Relaxed structures from a DFT study of the Zr vacancy on Al/Zr-terminated CrB-type ZrAl(001)

They can include metastable forms and reference structures, such as a clean host or a free molecule. Learned potentials proposed many of the starting structures, and made any amorphous part.

A slab (Al30Zr29), relaxed in r2SCAN with the first 24 atoms held:
59
Lattice="0 10.9038 0 -10.1082 0 0 0 0 24" pbc="T T F"
Al -8.424 0.775 6.5
Al -5.054 0.775 6.5
Al -1.685 0.775 6.5
Zr -8.424 3.716 6.5
Zr -5.054 3.716 6.5
Zr -1.685 3.716 6.5
Al -6.739 6.227 6.5
Al -3.369 6.227 6.5
Al 0 6.227 6.5
Zr -6.739 9.167 6.5
Zr -3.369 9.167 6.5
Zr 0 9.167 6.5
Zr -6.739 1.736 8.638
Zr -3.369 1.736 8.638
Zr 0 1.736 8.638
Al -6.739 4.677 8.638
Al -3.369 4.677 8.638
Al 0 4.677 8.638
Zr -8.424 7.188 8.638
Zr -5.054 7.188 8.638
Zr -1.685 7.188 8.638
Al -8.424 10.129 8.638
Al -5.054 10.129 8.638
Al -1.685 10.129 8.638
Al -8.391 0.767 10.743
Zr -5.05 3.665 10.745
Zr -1.692 3.663 10.744
Al -5.052 0.756 10.788
Al -1.711 0.751 10.764
Zr -8.419 3.697 10.776
Al -6.718 6.229 10.774
Al -3.362 6.215 10.775
Al -0.037 6.214 10.768
Zr -10.094 9.123 10.756
Zr -6.718 9.135 10.759
Zr -3.409 9.14 10.81
Al -8.44 10.143 12.832
Zr -10.085 1.731 12.869
Zr -6.76 1.776 12.916
Al -3.382 4.647 12.866
Al -6.686 4.684 12.858
Al -0.047 4.663 12.859
Zr -8.451 7.099 12.94
Al -1.641 10.127 12.856
Zr -3.339 1.68 12.977
Zr -5.014 7.185 12.967
Zr -1.707 7.164 12.989
Al -5.102 10.206 12.989
Al -6.853 8.934 14.535
Zr -10.076 9.061 14.836
Zr -5.044 3.592 14.891
Zr -1.691 3.611 14.871
Zr -8.43 3.662 14.85
Zr -3.283 9.135 14.853
Al -8.532 0.646 15.116
Al -1.488 0.632 15.131
Al -6.693 6.035 15.107
Al -3.418 6.035 15.135
Al -0.013 6.031 15.122

A slab (Al30Zr29), relaxed in r2SCAN with the first 24 atoms held:
59
Lattice="0 10.9038 0 -10.1082 0 0 0 0 24" pbc="T T F"
Al -8.424 0.775 6.5
Al -5.054 0.775 6.5
Al -1.685 0.775 6.5
Zr -8.424 3.716 6.5
Zr -5.054 3.716 6.5
Zr -1.685 3.716 6.5
Al -6.739 6.227 6.5
Al -3.369 6.227 6.5
Al 0 6.227 6.5
Zr -6.739 9.167 6.5
Zr -3.369 9.167 6.5
Zr 0 9.167 6.5
Zr -6.739 1.736 8.638
Zr -3.369 1.736 8.638
Zr 0 1.736 8.638
Al -6.739 4.677 8.638
Al -3.369 4.677 8.638
Al 0 4.677 8.638
Zr -8.424 7.188 8.638
Zr -5.054 7.188 8.638
Zr -1.685 7.188 8.638
Al -8.424 10.129 8.638
Al -5.054 10.129 8.638
Al -1.685 10.129 8.638
Zr -1.685 3.668 10.741
Zr -6.739 9.099 10.677
Al -8.405 0.765 10.763
Al -5.072 0.765 10.764
Al -1.685 0.761 10.789
Zr -8.397 3.687 10.776
Zr -5.08 3.687 10.777
Al -10.075 6.211 10.769
Al -6.739 6.216 10.808
Al -3.402 6.211 10.768
Zr -10.081 9.129 10.784
Zr -3.397 9.129 10.784
Al -3.338 4.656 12.847
Al -0.03 4.656 12.847
Al -8.327 10.104 12.841
Al -5.15 10.102 12.841
Zr -6.739 1.81 12.931
Zr -1.685 7.203 12.868
Al -1.687 10.105 12.874
Zr -10.063 1.643 12.992
Zr -3.414 1.644 12.99
Al -6.738 4.735 12.973
Zr -8.439 7.121 13.017
Zr -5.037 7.121 13.016
Al -6.739 9.057 14.733
Zr -8.507 3.613 14.845
Zr -4.969 3.614 14.846
Zr -1.685 3.577 14.826
Zr -10.045 9.09 14.848
Zr -3.433 9.09 14.85
Al -1.687 0.545 15.125
Al -8.3 0.56 15.124
Al -5.173 0.56 15.121
Al -3.167 6.066 15.121
Al -0.203 6.066 15.121

A slab (Al30Zr29), relaxed in r2SCAN with the first 24 atoms held:
59
Lattice="0 10.9038 0 -10.1082 0 0 0 0 24" pbc="T T F"
Al -8.424 0.775 6.5
Al -5.054 0.775 6.5
Al -1.685 0.775 6.5
Zr -8.424 3.716 6.5
Zr -5.054 3.716 6.5
Zr -1.685 3.716 6.5
Al -6.739 6.227 6.5
Al -3.369 6.227 6.5
Al 0 6.227 6.5
Zr -6.739 9.167 6.5
Zr -3.369 9.167 6.5
Zr 0 9.167 6.5
Zr -6.739 1.736 8.638
Zr -3.369 1.736 8.638
Zr 0 1.736 8.638
Al -6.739 4.677 8.638
Al -3.369 4.677 8.638
Al 0 4.677 8.638
Zr -8.424 7.188 8.638
Zr -5.054 7.188 8.638
Zr -1.685 7.188 8.638
Al -8.424 10.129 8.638
Al -5.054 10.129 8.638
Al -1.685 10.129 8.638
Al -1.685 0.744 10.746
Zr -1.685 3.663 10.733
Zr -6.739 9.125 10.704
Al -8.373 0.74 10.801
Al -5.105 0.74 10.801
Zr -8.422 3.681 10.766
Zr -5.056 3.681 10.766
Al -6.739 6.225 10.775
Al -3.362 6.219 10.762
Al -0.007 6.219 10.762
Zr -10.038 9.144 10.802
Zr -3.44 9.144 10.802
Al -1.685 10.119 12.827
Zr -3.364 1.725 12.867
Zr -0.005 1.725 12.867
Al -6.739 4.685 12.867
Al -3.336 4.669 12.855
Al -0.034 4.669 12.855
Zr -8.45 7.127 12.948
Zr -5.027 7.128 12.948
Zr -1.685 7.19 12.931
Zr -6.739 1.786 13.008
Al -8.204 10.065 13.026
Al -5.272 10.066 13.026
Zr -3.303 9.08 14.845
Zr -0.066 9.08 14.844
Zr -1.685 3.596 14.86
Zr -8.442 3.666 14.874
Zr -5.036 3.666 14.875
Al -1.684 0.591 15.044
Al -3.337 6.043 15.122
Al -0.034 6.043 15.122
Al -6.738 6.068 15.111
Al -8.753 0.701 15.152
Al -4.723 0.7 15.153

A slab (Al30Zr29), relaxed in r2SCAN with the first 24 atoms held:
59
Lattice="0 10.9038 0 -10.1082 0 0 0 0 24" pbc="T T F"
Al -8.424 0.775 6.5
Al -5.054 0.775 6.5
Al -1.685 0.775 6.5
Zr -8.424 3.716 6.5
Zr -5.054 3.716 6.5
Zr -1.685 3.716 6.5
Al -6.739 6.227 6.5
Al -3.369 6.227 6.5
Al 0 6.227 6.5
Zr -6.739 9.167 6.5
Zr -3.369 9.167 6.5
Zr 0 9.167 6.5
Zr -6.739 1.736 8.638
Zr -3.369 1.736 8.638
Zr 0 1.736 8.638
Al -6.739 4.677 8.638
Al -3.369 4.677 8.638
Al 0 4.677 8.638
Zr -8.424 7.188 8.638
Zr -5.054 7.188 8.638
Zr -1.685 7.188 8.638
Al -8.424 10.129 8.638
Al -5.054 10.129 8.638
Al -1.685 10.129 8.638
Zr -8.413 3.678 10.75
Zr -3.393 9.115 10.689
Al -5.042 0.745 10.755
Al -1.711 0.73 10.815
Al -8.429 0.774 10.773
Zr -5.052 3.692 10.771
Zr -1.673 3.66 10.762
Al -6.723 6.238 10.778
Al -3.358 6.222 10.78
Al 0.001 6.19 10.771
Zr -6.691 9.14 10.771
Zr -0.058 9.124 10.8
Al -8.464 10.118 12.805
Zr -6.661 1.757 12.909
Zr -3.435 1.786 12.939
Al -10.073 4.597 12.896
Al -6.776 4.717 12.867
Al -3.312 4.699 12.87
Zr -1.627 7.122 12.946
Zr -8.454 7.182 12.921
Zr -0.02 1.593 13.046
Zr -5.01 7.15 12.999
Al -1.981 10.009 13.004
Al -4.871 10.128 12.959
Al -6.783 9.093 14.529
Zr -10.1 9.182 14.839
Zr -8.337 3.57 14.914
Zr -1.705 3.578 14.908
Zr -5.05 3.814 14.888
Al -8.165 0.523 15.077
Al -1.879 0.603 15.14
Al -10.064 6.024 15.108
Al -6.862 6.104 15.137
Al -3.183 6.053 15.148
Zr -5.122 0.7 15.33

A slab (Al30Zr29), relaxed in r2SCAN with the first 24 atoms held:
59
Lattice="0 10.9038 0 -10.1082 0 0 0 0 24" pbc="T T F"
Al -8.424 0.775 6.5
Al -5.054 0.775 6.5
Al -1.685 0.775 6.5
Zr -8.424 3.716 6.5
Zr -5.054 3.716 6.5
Zr -1.685 3.716 6.5
Al -6.739 6.227 6.5
Al -3.369 6.227 6.5
Al 0 6.227 6.5
Zr -6.739 9.167 6.5
Zr -3.369 9.167 6.5
Zr 0 9.167 6.5
Zr -6.739 1.736 8.638
Zr -3.369 1.736 8.638
Zr 0 1.736 8.638
Al -6.739 4.677 8.638
Al -3.369 4.677 8.638
Al 0 4.677 8.638
Zr -8.424 7.188 8.638
Zr -5.054 7.188 8.638
Zr -1.685 7.188 8.638
Al -8.424 10.129 8.638
Al -5.054 10.129 8.638
Al -1.685 10.129 8.638
Zr -8.42 3.686 10.745
Zr -6.737 9.108 10.676
Al -8.432 0.775 10.764
Al -5.044 0.762 10.756
Al -1.681 0.758 10.803
Zr -5.043 3.695 10.784
Zr -1.702 3.669 10.776
Al -6.709 6.218 10.758
Al -3.349 6.204 10.801
Al -0.056 6.202 10.765
Zr -10.087 9.136 10.792
Zr -3.392 9.118 10.778
Zr -8.447 7.193 12.847
Al -8.302 10.12 12.838
Al -5.138 10.094 12.842
Zr -6.717 1.801 12.88
Al -10.079 4.645 12.862
Al -6.782 4.719 12.858
Al -1.721 10.087 12.89
Zr -3.421 1.689 12.994
Al -3.356 4.703 12.963
Zr -5.07 7.136 12.973
Zr -1.661 7.153 13.013
Zr -10.067 1.614 13.054
Al -6.73 8.949 14.694
Zr -5.144 3.647 14.847
Zr -1.604 3.611 14.849
Zr -10.032 9.114 14.846
Zr -8.413 3.572 14.871
Zr -3.444 9.047 14.85
Al -8.149 0.489 15.123
Al -5.138 0.544 15.092
Al -1.799 0.558 15.141
Al -9.918 6.081 15.122
Al -6.943 6.1 15.125

A slab (Al30Zr29), relaxed in r2SCAN with the first 24 atoms held:
59
Lattice="0 10.9038 0 -10.1082 0 0 0 0 24" pbc="T T F"
Al -8.424 0.775 6.5
Al -5.054 0.775 6.5
Al -1.685 0.775 6.5
Zr -8.424 3.716 6.5
Zr -5.054 3.716 6.5
Zr -1.685 3.716 6.5
Al -6.739 6.227 6.5
Al -3.369 6.227 6.5
Al 0 6.227 6.5
Zr -6.739 9.167 6.5
Zr -3.369 9.167 6.5
Zr 0 9.167 6.5
Zr -6.739 1.736 8.638
Zr -3.369 1.736 8.638
Zr 0 1.736 8.638
Al -6.739 4.677 8.638
Al -3.369 4.677 8.638
Al 0 4.677 8.638
Zr -8.424 7.188 8.638
Zr -5.054 7.188 8.638
Zr -1.685 7.188 8.638
Al -8.424 10.129 8.638
Al -5.054 10.129 8.638
Al -1.685 10.129 8.638
Al -1.663 0.759 10.723
Zr -6.74 9.118 10.715
Al -8.374 0.732 10.825
Al -5.123 0.751 10.781
Zr -8.428 3.667 10.779
Zr -5.041 3.69 10.774
Zr -1.698 3.682 10.752
Al -10.101 6.21 10.774
Al -6.75 6.216 10.785
Al -3.369 6.223 10.759
Zr -10.035 9.123 10.785
Zr -3.438 9.153 10.777
Zr -3.359 1.757 12.785
Al -1.623 10.141 12.766
Zr -0.028 1.717 12.91
Al -6.739 4.665 12.874
Al -3.35 4.737 12.912
Al -0.036 4.652 12.876
Zr -1.695 7.174 12.928
Zr -8.445 7.084 13.014
Zr -5.033 7.142 12.955
Al -5.29 10.104 12.967
Zr -6.725 1.761 13.051
Al -8.225 10.018 13.063
Al -3.314 9.13 14.502
Zr -1.757 3.55 14.882
Zr -4.99 3.613 14.88
Zr -8.438 3.698 14.881
Zr -0.15 9.051 14.859
Al -1.769 0.532 15.03
Al -4.692 0.692 15.094
Al -6.579 6.042 15.128
Al -0.168 6.027 15.139
Al -8.774 0.657 15.198
Zr -3.324 6.222 15.355

A slab (Al30Zr29), relaxed in r2SCAN with the first 24 atoms held:
59
Lattice="0 10.9038 0 -10.1082 0 0 0 0 24" pbc="T T F"
Al -8.424 0.775 6.5
Al -5.054 0.775 6.5
Al -1.685 0.775 6.5
Zr -8.424 3.716 6.5
Zr -5.054 3.716 6.5
Zr -1.685 3.716 6.5
Al -6.739 6.227 6.5
Al -3.369 6.227 6.5
Al 0 6.227 6.5
Zr -6.739 9.167 6.5
Zr -3.369 9.167 6.5
Zr 0 9.167 6.5
Zr -6.739 1.736 8.638
Zr -3.369 1.736 8.638
Zr 0 1.736 8.638
Al -6.739 4.677 8.638
Al -3.369 4.677 8.638
Al 0 4.677 8.638
Zr -8.424 7.188 8.638
Zr -5.054 7.188 8.638
Zr -1.685 7.188 8.638
Al -8.424 10.129 8.638
Al -5.054 10.129 8.638
Al -1.685 10.129 8.638
Zr -3.376 9.114 10.675
Al -5.048 0.742 10.759
Al -1.674 0.737 10.812
Al -8.462 0.77 10.774
Zr -8.416 3.68 10.763
Zr -5.043 3.699 10.776
Zr -1.69 3.665 10.763
Al -6.742 6.235 10.774
Al -3.345 6.208 10.761
Al -0.006 6.197 10.775
Zr -6.694 9.141 10.774
Zr -0.05 9.125 10.818
Zr -6.708 1.786 12.847
Al -8.432 10.119 12.828
Zr -3.408 1.778 12.891
Al -10.1 4.613 12.886
Al -6.757 4.7 12.865
Al -3.331 4.739 12.915
Zr -5.019 7.131 12.941
Al -4.816 10.072 12.933
Zr -8.45 7.135 12.968
Zr -1.647 7.133 12.955
Al -1.954 10.015 12.983
Zr -0.03 1.601 13.092
Al -6.728 9.041 14.533
Zr -8.385 3.641 14.879
Zr -1.73 3.643 14.929
Zr -5.005 3.687 14.881
Zr -10.078 9.165 14.865
Al -5.182 0.672 15.042
Al -8.158 0.526 15.095
Al -1.947 0.539 15.149
Al -6.649 6.092 15.115
Al -0.072 6.07 15.143
Zr -3.293 6.229 15.327

A slab (Al30Zr29), relaxed in r2SCAN with the first 24 atoms held:
59
Lattice="0 10.9038 0 -10.1082 0 0 0 0 24" pbc="T T F"
Al -8.424 0.775 6.5
Al -5.054 0.775 6.5
Al -1.685 0.775 6.5
Zr -8.424 3.716 6.5
Zr -5.054 3.716 6.5
Zr -1.685 3.716 6.5
Al -6.739 6.227 6.5
Al -3.369 6.227 6.5
Al 0 6.227 6.5
Zr -6.739 9.167 6.5
Zr -3.369 9.167 6.5
Zr 0 9.167 6.5
Zr -6.739 1.736 8.638
Zr -3.369 1.736 8.638
Zr 0 1.736 8.638
Al -6.739 4.677 8.638
Al -3.369 4.677 8.638
Al 0 4.677 8.638
Zr -8.424 7.188 8.638
Zr -5.054 7.188 8.638
Zr -1.685 7.188 8.638
Al -8.424 10.129 8.638
Al -5.054 10.129 8.638
Al -1.685 10.129 8.638
Al -5.087 0.756 10.74
Zr -10.101 9.099 10.74
Zr -6.745 9.103 10.715
Al -8.44 0.772 10.78
Al -1.648 0.781 10.766
Zr -8.389 3.679 10.79
Zr -5.053 3.686 10.772
Zr -1.7 3.686 10.766
Al -10.069 6.195 10.783
Al -6.729 6.209 10.811
Al -3.397 6.214 10.772
Zr -3.391 9.134 10.753
Al -8.462 10.104 12.834
Al -5.132 10.112 12.83
Al -1.623 10.138 12.813
Zr -3.408 1.704 12.87
Zr -6.716 1.771 12.926
Al -10.105 4.639 12.874
Al -3.38 4.725 12.914
Zr -1.683 7.165 12.904
Al -6.666 4.717 12.974
Zr -8.406 7.104 13.038
Zr -5.038 7.161 13.006
Zr -10.106 1.649 13.094
Al -3.303 9.079 14.552
Al -6.856 9.054 14.652
Zr -8.427 3.619 14.842
Zr -4.914 3.473 14.874
Zr -1.723 3.606 14.872
Zr -0.035 9.097 14.868
Al -5.093 0.5 15.091
Al -1.925 0.505 15.139
Al -0.129 6.06 15.134
Al -8.242 0.523 15.15
Zr -3.115 6.178 15.345
